Relaxed point defects in OC35Al2Si34 (Pmm2)

Each is one defect in a periodic cell, named by the atoms that it adds and removes. Nearby atoms may have rearranged, and its site needn't be the most stable one. Unless it was free, the lattice is the bulk crystal's, which may come from another functional.

One interstitial Si atom (Al4C70O2Si69, charge +3, atomic moments summing to 0.2 μB), relaxed in r2SCAN:
145
Lattice="0 0 8.7316 9.2519 0 0 0 18.5159 0" pbc="T T T"
C 0.002 3.089 0.011
C 3.086 3.092 0.008
C 6.172 3.092 0.009
C 0 6.185 0.011
C 3.086 6.184 0.007
C 6.168 6.183 0.008
C 0 9.259 0.008
C 3.084 9.259 0.006
C 6.169 9.259 0.007
C 0 12.332 0.011
C 3.086 12.333 0.007
C 6.168 12.333 0.008
C 0.002 15.428 0.01
C 3.086 15.425 0.008
C 6.172 15.425 0.008
Si 4.631 0 0.825
Al 1.57 0.001 1.081
Al 7.687 0.001 1.079
Si 1.539 3.145 1.091
Si 7.718 3.146 1.091
Si 4.629 3.155 1.059
Si 1.544 6.205 1.093
Si 4.626 6.199 1.09
Si 7.709 6.205 1.094
Si 1.543 9.258 1.094
Si 4.626 9.258 1.091
Si 7.71 9.259 1.095
Si 1.544 12.312 1.093
Si 4.626 12.318 1.09
Si 7.709 12.312 1.094
Si 1.539 15.372 1.091
Si 4.629 15.363 1.059
Si 7.718 15.372 1.091
C 4.628 1.531 2.182
C 1.504 1.61 2.195
C 7.755 1.61 2.193
C 4.627 4.633 2.193
C 1.541 4.66 2.185
C 7.713 4.659 2.185
C 1.542 7.725 2.19
C 4.627 7.72 2.19
C 7.71 7.725 2.191
C 1.542 10.792 2.19
C 4.626 10.797 2.19
C 7.71 10.792 2.191
C 1.541 13.857 2.185
C 4.627 13.884 2.193
C 7.713 13.858 2.185
C 1.504 16.907 2.194
C 7.755 16.907 2.193
C 4.628 16.986 2.181
Si 4.627 0.001 3.18
Si 0.003 1.684 3.217
Si 0.003 16.833 3.216
Si 2.958 1.708 3.264
Si 6.301 1.706 3.262
Si 0.002 4.672 3.272
Si 3.078 4.688 3.271
Si 6.176 4.688 3.272
Si 0.001 7.73 3.276
Si 3.084 7.732 3.276
Si 6.168 7.732 3.276
Si 0.001 10.787 3.276
Si 3.084 10.785 3.276
Si 6.168 10.785 3.276
Si 0.002 13.845 3.272
Si 3.078 13.829 3.271
Si 6.176 13.829 3.272
Si 2.958 16.81 3.264
Si 6.301 16.811 3.262
O 0.002 0.001 4.245
C 3.176 0.001 4.266
C 6.079 0.001 4.255
C 0.002 3.103 4.393
C 3.079 3.138 4.383
C 6.176 3.137 4.384
C 0.001 6.183 4.377
C 3.085 6.191 4.374
C 6.169 6.191 4.374
C 0 9.259 4.375
C 3.084 9.259 4.372
C 6.168 9.259 4.373
C 0.001 12.334 4.377
C 3.085 12.326 4.373
C 6.168 12.326 4.374
C 0.002 15.415 4.393
C 3.079 15.379 4.383
C 6.176 15.38 4.384
Al 1.565 0.001 5.464
Al 7.688 0.001 5.462
Si 1.534 3.146 5.487
Si 4.627 3.136 5.46
Si 7.721 3.146 5.486
Si 1.544 6.205 5.463
Si 4.626 6.2 5.462
Si 7.709 6.205 5.464
Si 1.543 9.259 5.461
Si 4.626 9.258 5.459
Si 7.71 9.259 5.461
Si 1.544 12.312 5.463
Si 4.626 12.317 5.462
Si 7.709 12.313 5.464
Si 1.534 15.371 5.487
Si 4.627 15.381 5.46
Si 7.721 15.371 5.486
Si 4.62 0.001 5.622
C 4.628 1.595 6.536
C 4.628 16.922 6.535
C 1.532 1.606 6.556
C 7.724 1.606 6.555
C 4.627 4.646 6.555
C 1.543 4.663 6.562
C 7.711 4.663 6.561
C 1.542 7.725 6.556
C 4.627 7.723 6.556
C 7.71 7.725 6.557
C 1.542 10.792 6.556
C 4.626 10.794 6.555
C 7.71 10.792 6.557
C 1.543 13.854 6.562
C 4.627 13.871 6.555
C 7.711 13.854 6.561
C 1.532 16.911 6.556
C 7.724 16.911 6.555
Si 3.072 1.582 7.614
Si 6.186 1.581 7.612
Si 0.002 1.663 7.558
Si 0.002 4.672 7.641
Si 3.086 4.665 7.643
Si 6.169 4.666 7.643
Si 0.001 7.729 7.642
Si 3.085 7.729 7.642
Si 6.168 7.728 7.642
Si 0 10.788 7.642
Si 3.085 10.788 7.641
Si 6.168 10.788 7.642
Si 0.002 13.845 7.641
Si 3.086 13.852 7.643
Si 6.169 13.851 7.643
Si 0.002 16.854 7.558
Si 3.072 16.936 7.613
Si 6.186 16.936 7.612
O 0.003 0.001 8.613
C 3.096 0.001 8.617
C 6.162 0.001 8.609

O in place of one Al atom (Al3C70O3Si68, charge +1), loosely relaxed in r2SCAN:
144
Lattice="0 0 8.7316 9.2519 0 0 0 18.5159 0" pbc="T T T"
C 9.245 3.035 0.019
C 3.093 3.095 0.005
C 6.167 3.089 0.002
C -0.001 6.152 0
C 3.084 6.167 -0.001
C 3.084 12.346 0
C 9.251 12.361 0.001
C 3.092 15.419 0.005
C 6.167 15.425 0.003
C 9.244 15.479 0.02
C 3.044 0.001 0.129
Al 7.686 -0.001 1.03
Si 4.66 -0.001 1.121
Si 1.556 3.043 1.054
Si 4.638 3.099 1.091
Si 7.702 3.093 1.103
Si 1.543 6.153 1.085
Si 4.628 6.173 1.09
Si 7.707 6.173 1.092
Si 1.542 9.256 1.088
Si 4.627 9.257 1.089
Si 7.709 9.257 1.089
Si 4.627 12.341 1.09
Si 7.707 12.34 1.092
Si 1.543 12.36 1.085
Si 4.637 15.415 1.091
Si 7.702 15.42 1.103
Si 1.556 15.47 1.054
O 1.833 0.004 1.346
C 1.628 1.396 2.17
C 4.658 1.563 2.166
C 7.738 1.572 2.199
C 1.542 4.573 2.182
C 4.625 4.63 2.185
C 7.707 4.631 2.187
C 1.542 7.7 2.181
C 4.627 7.713 2.18
C 7.71 7.714 2.18
C 1.541 10.813 2.181
C 4.626 10.8 2.18
C 7.71 10.8 2.18
C 1.541 13.94 2.182
C 4.624 13.883 2.186
C 7.707 13.882 2.187
C 7.737 16.941 2.2
C 4.657 16.951 2.166
C 1.625 17.113 2.174
Si -0.001 1.553 3.188
Si 9.249 16.96 3.19
Si 3.167 1.518 3.293
Si 6.181 1.541 3.273
Si -0.001 4.613 3.265
Si 3.086 4.62 3.274
Si 6.163 4.631 3.279
Si -0.001 7.709 3.27
Si 3.085 7.711 3.271
Si 6.168 7.715 3.272
Si -0.001 10.805 3.27
Si 3.085 10.802 3.271
Si 6.168 10.799 3.273
Si 3.086 13.894 3.274
Si 6.162 13.882 3.279
Si 9.251 13.9 3.266
Si 3.167 16.995 3.293
Si 6.18 16.973 3.273
O 0.001 18.514 4.232
C 3.148 -0.001 4.326
C 6.121 -0.001 4.303
C 0.029 3.023 4.349
C 3.077 3.071 4.36
C 6.161 3.081 4.37
C 0.003 6.153 4.361
C 3.082 6.163 4.361
C 6.168 6.171 4.366
C 0.001 9.257 4.361
C 3.082 9.257 4.361
C 6.168 9.257 4.364
C 6.168 12.343 4.367
C 0.002 12.36 4.361
C 3.082 12.351 4.361
C 3.077 15.443 4.361
C 6.16 15.433 4.37
C 0.027 15.49 4.35
Si 4.629 -0.001 5.449
Al 1.6 -0.001 5.478
Al 7.634 -0.001 5.48
Si 1.549 3.08 5.472
Si 4.614 3.081 5.464
Si 7.696 3.082 5.453
Si 1.543 6.173 5.455
Si 4.626 6.171 5.455
Si 7.712 6.174 5.454
Si 1.541 9.257 5.455
Si 4.625 9.257 5.454
Si 7.711 9.257 5.455
Si 1.543 12.34 5.455
Si 4.625 12.342 5.455
Si 7.711 12.339 5.455
Si 1.549 15.434 5.472
Si 4.614 15.433 5.464
Si 7.695 15.431 5.455
C 1.543 4.629 6.543
C 4.625 4.624 6.547
C 7.719 4.629 6.535
C 1.542 7.713 6.547
C 4.624 7.712 6.546
C 7.712 7.713 6.545
C 1.541 10.801 6.547
C 4.624 10.802 6.546
C 7.712 10.8 6.546
C 1.542 13.884 6.543
C 4.624 13.89 6.548
C 7.718 13.884 6.536
C 4.582 1.532 6.563
C 1.495 1.582 6.601
C 7.692 1.605 6.569
C 1.495 16.931 6.601
C 7.691 16.908 6.569
C 4.581 16.982 6.564
Si 6.136 1.548 7.637
Si 9.203 1.568 7.589
Si 0.002 4.615 7.633
Si 3.085 4.637 7.634
Si 6.173 4.628 7.635
Si 0 7.71 7.637
Si 3.084 7.715 7.639
Si 6.168 7.714 7.636
Si 0 10.803 7.637
Si 3.083 10.798 7.639
Si 6.168 10.799 7.637
Si 0.001 13.898 7.633
Si 3.084 13.876 7.635
Si 6.172 13.885 7.636
Si 9.203 16.945 7.589
Si 6.135 16.965 7.637
Si 3.025 1.563 7.674
Si 3.024 16.952 7.675
O 9.047 -0.001 8.438
C 6.077 -0.001 8.661
C 6.17 6.168 8.727
C 0 9.257 8.731
C 3.083 9.257 8.731
C 6.168 9.257 8.728
C 6.169 12.345 8.728

O in place of one Al atom (Al3C70O3Si68, charge -1), loosely relaxed in r2SCAN:
144
Lattice="0 0 8.7316 9.2519 0 0 0 18.5159 0" pbc="T T T"
C 3.044 3.08 0.034
C 6.132 3.097 0.021
C 9.214 3.068 0.039
C 3.067 6.173 0.019
C 6.151 6.182 0.023
C 9.235 6.175 0.021
C 0.003 9.263 0.007
C 3.086 9.253 0.007
C 6.171 9.262 0.006
C 0.032 15.459 0.016
C 3.049 18.344 0.105
O 1.808 17.916 0.877
Al 7.699 0.04 1.049
Si 1.508 3.05 1.147
Si 4.593 3.082 1.105
Si 7.674 3.101 1.12
Si 1.527 6.174 1.114
Si 4.607 6.166 1.111
Si 7.693 6.176 1.114
Si 1.545 9.256 1.1
Si 4.629 9.253 1.098
Si 7.713 9.259 1.099
Si 1.564 12.334 1.087
Si 4.648 12.34 1.089
Si 7.73 12.347 1.09
Si 1.601 15.382 1.058
Si 4.668 15.413 1.081
Si 7.742 15.435 1.097
Si 4.634 18.502 1.115
C 1.712 16.978 2.061
C 4.608 1.556 2.179
C 7.699 1.609 2.231
C 4.598 4.631 2.204
C 7.683 4.648 2.209
C 1.518 4.655 2.198
C 1.535 7.727 2.196
C 4.618 7.717 2.195
C 7.703 7.725 2.196
C 1.554 10.799 2.185
C 4.639 10.798 2.184
C 7.722 10.803 2.183
C 1.574 13.867 2.176
C 4.656 13.874 2.183
C 7.738 13.882 2.179
C 4.696 16.936 2.167
C 7.78 16.954 2.188
C 1.515 1.653 2.288
Si 0.088 16.993 3.129
Si 0.009 1.668 3.187
Si 3.042 1.55 3.259
Si 6.142 1.554 3.277
Si 3.053 4.62 3.298
Si 6.135 4.625 3.299
Si 9.234 4.63 3.294
Si 3.077 7.711 3.288
Si 6.159 7.712 3.286
Si 9.246 7.716 3.286
Si 0.012 10.807 3.275
Si 3.097 10.799 3.277
Si 6.18 10.8 3.276
Si 0.033 13.903 3.258
Si 3.113 13.886 3.27
Si 6.198 13.886 3.272
Si 3.179 16.995 3.26
Si 6.218 16.985 3.263
O 0.01 18.507 4.241
C 3.134 0.001 4.302
C 6.127 0.004 4.304
C 3.111 15.432 4.349
C 0.072 15.496 4.321
C 3.061 3.09 4.405
C 6.119 3.091 4.399
C 9.208 3.082 4.428
C 3.067 6.177 4.385
C 6.15 6.178 4.384
C 9.236 6.18 4.387
C 0.003 9.266 4.374
C 3.086 9.26 4.373
C 6.171 9.26 4.371
C 3.105 12.341 4.365
C 6.192 12.339 4.364
C 0.022 12.357 4.362
C 6.207 15.426 4.353
Si 4.619 -0.001 5.43
Si 4.66 15.425 5.437
Si 7.746 15.449 5.439
Al 1.588 0.001 5.46
Al 7.666 0.019 5.464
Si 1.516 3.086 5.497
Si 4.574 3.077 5.497
Si 7.657 3.111 5.488
Si 1.528 6.171 5.478
Si 4.608 6.164 5.477
Si 7.692 6.178 5.477
Si 1.545 9.256 5.466
Si 4.63 9.253 5.464
Si 7.712 9.26 5.465
Si 1.562 12.341 5.456
Si 4.65 12.338 5.453
Si 7.733 12.345 5.455
Si 1.58 15.44 5.46
C 4.639 10.796 6.55
C 7.723 10.804 6.549
C 1.57 13.877 6.537
C 4.659 13.876 6.534
C 7.751 13.887 6.528
C 4.638 16.949 6.517
C 4.547 1.516 6.588
C 1.468 1.574 6.617
C 7.663 1.624 6.58
C 1.517 4.642 6.575
C 4.601 4.633 6.581
C 7.681 4.659 6.574
C 1.535 7.72 6.562
C 4.619 7.716 6.561
C 7.703 7.726 6.561
C 1.553 10.799 6.551
C 1.539 16.92 6.594
C 7.74 16.917 6.566
Si 6.112 1.546 7.647
Si 9.178 1.59 7.609
Si 0.011 10.805 7.642
Si 3.097 10.79 7.641
Si 6.181 10.801 7.641
Si 0.029 13.904 7.631
Si 3.119 13.861 7.624
Si 6.204 13.894 7.628
Si 3.109 16.907 7.621
Si 0.009 16.966 7.611
Si 6.173 16.979 7.624
Si 2.981 1.496 7.734
Si 3.055 4.615 7.668
Si 6.143 4.633 7.666
Si 9.225 4.622 7.664
Si 3.078 7.706 7.653
Si 6.161 7.714 7.653
Si 9.245 7.712 7.653
O 8.993 0.027 8.413
C 6.079 0 8.674
C 3.106 12.326 8.727
C 6.191 12.345 8.726
C 0.021 12.354 8.729
C 3.135 15.372 8.715
C 6.202 15.424 8.727

O in place of one Al atom (Al3C70O3Si68, charge -3), loosely relaxed in r2SCAN:
144
Lattice="0 0 8.7316 9.2519 0 0 0 18.5159 0" pbc="T T T"
C 0.007 3.04 0.036
C 6.174 3.087 0.004
C 0.009 6.165 0.014
C 3.091 6.175 0.011
C 6.172 6.179 0.019
C 0 9.253 0.012
C 3.083 9.253 0.011
C 6.169 9.254 0.015
C 3.08 12.33 0.009
C 6.163 12.331 0.017
C 9.249 12.338 0.011
C 6.155 15.416 0.006
C 9.236 15.449 0.029
O 1.89 0.344 0.315
Si 4.61 0.006 1.048
Si 1.556 3.006 1.127
Si 4.626 3.071 1.079
Si 7.714 3.075 1.108
Si 1.553 6.161 1.108
Si 4.629 6.164 1.107
Si 7.718 6.166 1.103
Si 1.541 9.252 1.108
Si 4.624 9.254 1.106
Si 7.712 9.253 1.107
Si 1.541 12.343 1.106
Si 4.617 12.345 1.105
Si 7.708 12.34 1.104
Si 4.608 15.438 1.083
Si 7.697 15.427 1.109
Si 1.537 15.482 1.128
Al 7.695 18.507 1.065
C 4.613 1.556 2.162
C 7.718 1.589 2.221
C 1.558 4.647 2.179
C 4.633 4.633 2.186
C 7.723 4.644 2.186
C 1.543 7.719 2.194
C 4.627 7.717 2.198
C 7.715 7.717 2.196
C 1.539 10.788 2.192
C 4.622 10.794 2.197
C 7.71 10.792 2.196
C 1.539 13.856 2.18
C 4.614 13.877 2.188
C 7.706 13.862 2.19
C 7.717 16.912 2.22
C 4.613 16.957 2.155
C 1.536 16.845 2.284
C 1.531 1.725 2.375
Si 0.016 1.64 3.207
Si 0.031 16.889 3.183
Si 3.054 16.978 3.244
Si 3.066 1.547 3.273
Si 6.154 1.541 3.255
Si 0.019 4.608 3.277
Si 3.087 4.619 3.281
Si 6.179 4.622 3.273
Si 0.006 7.706 3.289
Si 3.083 7.708 3.289
Si 6.172 7.707 3.288
Si 0.001 10.801 3.287
Si 3.079 10.801 3.288
Si 6.166 10.799 3.287
Si 0.004 13.898 3.279
Si 3.068 13.897 3.284
Si 6.16 13.886 3.274
Si 6.15 16.971 3.25
C 3.132 18.509 4.299
C 6.133 18.51 4.285
O 9.244 18.5 4.271
C 3.112 3.116 4.392
C 6.18 3.105 4.36
C 9.228 3.091 4.422
C 0.006 6.169 4.38
C 3.089 6.179 4.381
C 6.174 6.174 4.377
C 0 9.255 4.38
C 3.084 9.256 4.379
C 6.17 9.255 4.378
C 3.079 12.334 4.379
C 6.163 12.333 4.376
C 9.248 12.339 4.378
C 3.087 15.411 4.391
C 6.158 15.406 4.357
C 9.23 15.431 4.406
Al 1.59 -0.002 5.45
Si 4.628 0.004 5.401
Si 4.647 3.105 5.442
Si 4.623 15.417 5.446
Si 1.549 3.086 5.464
Si 7.701 3.091 5.489
Si 1.548 6.164 5.473
Si 4.631 6.164 5.472
Si 7.716 6.163 5.474
Si 1.542 9.253 5.472
Si 4.626 9.254 5.47
Si 7.711 9.252 5.472
Si 1.538 12.344 5.472
Si 4.621 12.345 5.471
Si 7.705 12.339 5.47
Si 1.534 15.431 5.477
Si 7.685 15.41 5.466
Al 7.672 18.513 5.455
C 4.659 1.579 6.481
C 4.634 16.946 6.498
C 1.535 1.599 6.557
C 7.745 1.602 6.581
C 1.546 4.644 6.564
C 4.638 4.645 6.568
C 7.712 4.65 6.574
C 1.546 7.718 6.563
C 4.631 7.719 6.561
C 7.713 7.716 6.562
C 1.54 10.792 6.561
C 4.625 10.793 6.561
C 7.707 10.79 6.561
C 1.533 13.865 6.563
C 4.622 13.869 6.565
C 7.7 13.856 6.563
C 1.501 16.92 6.596
C 7.701 16.887 6.559
Si 0.043 1.522 7.634
Si 6.17 1.533 7.612
Si 3.117 1.559 7.577
Si 9.216 16.946 7.607
Si 3.096 16.963 7.598
Si 6.149 16.973 7.619
Si 0.008 4.591 7.662
Si 3.088 4.613 7.656
Si 6.175 4.625 7.658
Si 0.004 7.701 7.654
Si 3.089 7.705 7.654
Si 6.17 7.707 7.655
Si 3.083 10.799 7.654
Si 6.165 10.799 7.656
Si 9.25 10.8 7.652
Si 3.073 13.893 7.655
Si 6.162 13.885 7.654
Si 9.244 13.903 7.657
O 8.911 18.476 8.402
C 3.152 0.032 8.59
C 3.092 3.083 8.728
C 3.069 15.422 8.73
C 6.098 18.509 8.658

O in place of one Al atom (Al3C70O3Si68, charge -2, atomic moments summing to 0.6 μB), loosely relaxed in r2SCAN:
144
Lattice="0 0 8.7316 9.2519 0 0 0 18.5159 0" pbc="T T T"
C 0.017 3.043 0.028
C 6.183 3.085 0.003
C 0.011 6.161 0.004
C 3.094 6.179 0.003
C 6.179 6.174 0.008
C 0 9.25 0.007
C 3.085 9.255 0.007
C 6.169 9.252 0.008
C 3.075 12.333 0.009
C 6.158 12.331 0.016
C 9.242 12.338 0.011
C 3.061 15.423 0.007
C 6.146 15.415 0.012
C 9.228 15.445 0.03
O 1.891 0.431 0.489
Si 4.615 0.003 1.07
Si 1.579 3.044 1.091
Si 4.639 3.081 1.081
Si 7.725 3.074 1.103
Si 1.553 6.165 1.097
Si 4.634 6.166 1.097
Si 7.722 6.166 1.097
Si 1.542 9.252 1.1
Si 4.626 9.255 1.101
Si 7.711 9.252 1.101
Si 1.535 12.34 1.104
Si 4.613 12.345 1.104
Si 7.702 12.337 1.105
Si 4.601 15.434 1.091
Si 7.688 15.42 1.112
Si 1.526 15.477 1.13
Al 7.698 18.49 1.059
C 4.64 1.561 2.164
C 7.74 1.574 2.212
C 1.559 4.64 2.176
C 4.641 4.634 2.184
C 7.725 4.637 2.18
C 1.547 7.714 2.187
C 4.631 7.714 2.19
C 7.716 7.713 2.189
C 1.537 10.786 2.19
C 4.621 10.794 2.193
C 7.706 10.789 2.193
C 1.531 13.859 2.181
C 4.609 13.878 2.192
C 7.696 13.863 2.194
C 7.708 16.907 2.224
C 4.612 16.956 2.165
C 1.569 1.704 2.333
C 1.524 16.863 2.279
Si 0.016 1.593 3.215
Si 0.02 16.868 3.182
Si 3.049 16.976 3.247
Si 3.115 1.531 3.278
Si 6.175 1.532 3.259
Si 0.019 4.615 3.268
Si 3.094 4.62 3.274
Si 6.185 4.623 3.272
Si 0.007 7.706 3.279
Si 3.088 7.71 3.281
Si 6.174 7.71 3.282
Si 3.078 10.8 3.284
Si 6.163 10.799 3.285
Si 9.249 10.798 3.282
Si 3.062 13.895 3.285
Si 6.15 13.885 3.282
Si 9.248 13.891 3.279
Si 6.148 16.964 3.262
O 9.245 0.006 4.258
C 3.136 18.508 4.306
C 6.131 18.508 4.294
C 0.006 3.074 4.391
C 3.109 3.102 4.378
C 6.189 3.097 4.356
C 0.01 6.166 4.372
C 3.093 6.174 4.371
C 6.179 6.173 4.37
C 0 9.251 4.374
C 3.085 9.255 4.373
C 6.169 9.253 4.374
C 3.074 12.335 4.376
C 6.157 12.333 4.377
C 9.242 12.337 4.377
C 3.076 15.418 4.39
C 6.142 15.41 4.372
C 9.22 15.43 4.411
Si 4.653 3.1 5.438
Si 4.629 18.514 5.414
Si 1.559 3.082 5.467
Si 7.715 3.083 5.474
Si 1.552 6.168 5.464
Si 4.636 6.167 5.462
Si 7.72 6.164 5.465
Si 1.543 9.255 5.466
Si 4.626 9.256 5.466
Si 7.711 9.252 5.467
Si 1.533 12.342 5.469
Si 4.615 12.346 5.47
Si 7.7 12.337 5.47
Si 1.527 15.428 5.481
Si 4.604 15.424 5.463
Si 7.674 15.407 5.474
Al 1.592 18.513 5.459
Al 7.665 18.504 5.466
C 4.662 1.575 6.487
C 4.603 16.963 6.532
C 1.539 1.597 6.573
C 7.746 1.6 6.578
C 1.554 4.641 6.553
C 4.646 4.64 6.553
C 7.723 4.641 6.558
C 1.547 7.716 6.554
C 4.632 7.715 6.554
C 7.715 7.713 6.555
C 1.537 10.792 6.557
C 4.622 10.794 6.558
C 7.705 10.788 6.558
C 1.526 13.866 6.562
C 4.614 13.873 6.567
C 7.691 13.855 6.565
C 1.487 16.925 6.602
C 7.686 16.886 6.569
Si 0.034 1.53 7.629
Si 6.175 1.53 7.62
Si 3.129 1.578 7.581
Si 0.015 4.598 7.649
Si 3.1 4.629 7.643
Si 6.183 4.621 7.649
Si 0.006 7.703 7.646
Si 3.09 7.712 7.646
Si 6.173 7.708 7.648
Si 3.08 10.801 7.65
Si 9.248 10.8 7.649
Si 9.201 16.932 7.607
Si 3.058 16.981 7.644
Si 6.136 16.97 7.632
Si 6.163 10.798 7.652
Si 3.066 13.892 7.656
Si 6.153 13.882 7.656
Si 9.237 13.897 7.655
O 8.944 18.476 8.408
C 3.116 0.08 8.663
C 3.112 3.103 8.719
C 6.092 18.509 8.669

O in place of one Si atom (Al4C70O3Si67, charge +2), loosely relaxed in r2SCAN:
144
Lattice="0 0 8.7316 9.2519 0 0 0 18.5159 0" pbc="T T T"
C 0 3.08 0.026
C 3.082 6.181 -0.001
C 6.168 6.18 0.002
C 9.25 6.173 0.002
C 3.082 9.257 0
C 6.167 9.257 0.001
C 9.249 9.257 0.002
C 6.168 12.332 -0.001
C 9.249 12.34 0
C -0.001 15.433 0.023
O 4.628 18.499 0.687
Si 4.626 3.165 1.037
Si 4.626 15.348 1.036
Al 1.666 -0.002 1.092
Al 7.587 -0.002 1.091
Si 1.552 3.118 1.096
Si 7.701 3.118 1.097
Si 1.541 6.19 1.091
Si 4.624 6.199 1.079
Si 7.709 6.19 1.093
Si 1.539 9.256 1.089
Si 4.623 9.256 1.083
Si 7.708 9.256 1.091
Si 1.541 12.323 1.089
Si 4.624 12.315 1.078
Si 7.709 12.323 1.09
Si 1.551 15.394 1.094
Si 7.7 15.395 1.094
C 1.528 1.598 2.197
C 7.724 1.597 2.198
C 1.542 4.648 2.182
C 7.709 4.647 2.183
C 4.625 4.657 2.204
C 1.539 7.719 2.183
C 4.624 7.719 2.188
C 7.709 7.719 2.185
C 1.539 10.793 2.181
C 4.624 10.793 2.186
C 7.709 10.793 2.183
C 1.541 13.865 2.18
C 4.625 13.856 2.2
C 7.709 13.866 2.181
C 1.527 16.915 2.195
C 7.725 16.917 2.196
C 4.626 1.832 2.317
C 4.626 16.7 2.299
Si 0 1.629 3.202
Si 0 16.881 3.198
Si 3.044 1.557 3.285
Si 6.208 1.555 3.283
Si 0 4.643 3.274
Si 3.072 4.659 3.278
Si 6.179 4.658 3.277
Si 3.079 7.723 3.273
Si 6.169 7.724 3.274
Si 9.251 7.72 3.272
Si 3.079 10.789 3.271
Si 6.168 10.789 3.272
Si 9.251 10.793 3.27
Si -0.001 13.87 3.271
Si 3.072 13.855 3.274
Si 6.178 13.856 3.274
Si 3.045 16.959 3.28
Si 6.206 16.961 3.278
O 0 0.001 4.231
C 3.124 -0.001 4.276
C 6.129 -0.001 4.277
C 0 3.055 4.396
C 3.082 3.118 4.373
C 6.167 3.115 4.371
C 3.08 6.185 4.371
C 6.169 6.185 4.371
C 9.251 6.17 4.37
C 3.081 9.257 4.366
C 6.167 9.257 4.367
C 9.25 9.256 4.367
C 3.08 12.328 4.368
C 6.168 12.328 4.368
C 9.25 12.342 4.367
C 3.083 15.398 4.367
C 6.166 15.4 4.365
C -0.001 15.456 4.393
Si 4.625 3.123 5.442
Si 4.624 15.39 5.438
Si 4.626 18.514 5.401
Al 1.583 -0.002 5.46
Al 7.67 -0.002 5.461
Si 1.545 3.103 5.486
Si 7.707 3.101 5.485
Si 1.54 6.19 5.458
Si 4.624 6.19 5.455
Si 7.71 6.189 5.459
Si 1.539 9.256 5.456
Si 4.624 9.256 5.453
Si 7.709 9.256 5.457
Si 1.54 12.323 5.456
Si 4.624 12.323 5.452
Si 7.709 12.324 5.456
Si 1.545 15.41 5.481
Si 7.706 15.412 5.481
C 4.626 1.574 6.476
C 4.626 4.647 6.546
C 7.707 4.646 6.549
C 4.625 7.72 6.55
C 1.538 10.793 6.549
C 4.624 10.793 6.548
C 7.709 10.793 6.55
C 1.541 13.865 6.547
C 4.625 13.866 6.543
C 7.707 13.867 6.545
C 4.625 16.938 6.474
C 1.533 1.579 6.608
C 7.719 1.579 6.608
C 1.541 4.648 6.55
C 1.539 7.72 6.551
C 7.709 7.719 6.552
C 1.532 16.932 6.603
C 7.719 16.932 6.604
Si 0 1.631 7.601
Si 3.132 1.577 7.608
Si 6.12 1.578 7.607
Si 0 4.646 7.639
Si 3.083 4.656 7.632
Si 6.167 4.655 7.632
Si 3.082 7.723 7.636
Si 6.167 7.723 7.637
Si 9.25 7.721 7.639
Si 3.081 10.79 7.634
Si 6.166 10.79 7.635
Si 9.25 10.792 7.637
Si 0 13.867 7.635
Si 3.083 13.856 7.629
Si 6.167 13.857 7.63
Si 0 16.877 7.596
Si 3.13 16.933 7.604
Si 6.121 16.932 7.604
O 0 0.001 8.61
C 3.299 18.51 8.642
C 5.955 18.51 8.638
C 3.087 3.102 8.72
C 6.165 3.102 8.721
C 3.082 12.332 8.729
C 3.087 15.409 8.718
C 6.165 15.41 8.719
